Relaxed surfaces of Ca3Zn2Cu2Sb4 (P-3m1)

Miller indices refer to the conventional cell with roughly a = 4.4 Å, c = 15.6 Å. A slab's termination, or an adsorbate's site, needn't be the most stable one. Unless it was free, the lattice is the bulk crystal's, which may come from another functional.

A (0001) slab (3 Ca, 2 Cu, 4 Sb and 2 Zn atoms), relaxed in r2SCAN:
11
Lattice="4.4388 0 0 -2.2194 3.8441 0 0 0 28.7001" pbc="T T F"
Zn 2.219 1.281 7.874
Sb 0 2.563 8.137
Ca 0 0 10.245
Sb 2.219 1.281 12.296
Cu 0 2.563 12.257
Ca 0 0 14.35
Cu 2.219 1.281 16.443
Sb 0 2.563 16.404
Ca 0 0 18.455
Sb 2.219 1.281 20.563
Zn 0 2.563 20.826
